Relaxed point defects in SbRu15Ti16 (Fm-3m)

Each is one defect in a periodic cell, named by the atoms that it adds and removes. Nearby atoms may have rearranged, and its site needn't be the most stable one. Unless it was free, the lattice is the bulk crystal's, which may come from another functional.

Ru in place of one Sb atom (Ru31SbTi32), relaxed in PBEsol:
64
Lattice="6.0912 -6.0912 -6.0912 6.0912 6.0912 -6.0912 6.0912 6.0912 6.0912" pbc="T T T"
Ru 7.618 1.525 -7.613
Ru 10.654 1.525 -7.604
Ti 6.094 0.018 -6.09
Ti 9.141 0.018 -6.091
Ti 6.095 3.032 -6.09
Ti 9.141 3.032 -6.09
Ti 12.186 3.048 -6.074
Ru 4.574 -4.566 -4.567
Ru 7.618 -1.523 -4.567
Ru 4.572 1.525 -4.567
Ru 7.618 1.525 -4.567
Ru 10.663 1.525 -4.567
Ru 7.618 4.572 -4.567
Ru 10.672 4.561 -4.567
Ru 13.709 4.571 -4.567
Ti 12.186 3.048 -3.06
Ti 6.037 -2.985 -2.986
Ti 6.094 0.018 -3.044
Ti 9.141 0.018 -3.043
Ti 6.094 3.032 -3.044
Ti 9.141 3.032 -3.044
Ti 6.037 6.036 -2.986
Ti 9.199 6.035 -2.986
Ti 12.202 6.093 -3.043
Ti 15.216 6.093 -3.044
Ru 4.572 -1.521 -1.521
Ru 7.618 -1.511 -1.512
Ru 1.526 1.525 -1.52
Ru 4.581 1.525 -1.531
Ru 7.618 1.525 -1.521
Ru 10.654 1.525 -1.53
Ru 4.572 4.57 -1.521
Ru 7.618 4.561 -1.512
Ru 10.663 4.571 -1.522
Ru 13.709 4.58 -1.531
Ru 7.618 7.616 -1.523
Ru 10.673 7.616 -1.512
Ti 3.108 -0.056 -0.057
Ti 3.108 3.106 -0.057
Ti 12.128 3.106 -0.057
Ti 6.111 0.002 0.001
Ti 9.125 0.002 0.001
Ti 6.111 3.048 0.001
Ti 9.125 3.048 0.001
Ti 6.094 6.093 0.017
Ti 9.141 6.093 0.017
Ti 9.141 9.14 0.017
Sb 1.528 1.526 1.525
Ru 4.57 1.525 1.524
Ru 7.618 1.525 1.524
Ru 4.582 4.58 1.524
Ru 7.618 4.571 1.524
Ru 10.654 4.579 1.524
Ru 7.618 7.616 1.524
Ru 10.655 10.653 1.524
Ti 6.111 3.049 3.048
Ti 9.125 3.048 3.048
Ti 6.094 6.093 3.031
Ti 9.141 6.093 3.031
Ti 9.141 9.14 3.031
Ti 3.108 3.107 3.106
Ru 4.572 4.57 4.569
Ru 7.618 4.562 4.561
Ti 6.038 6.036 6.035
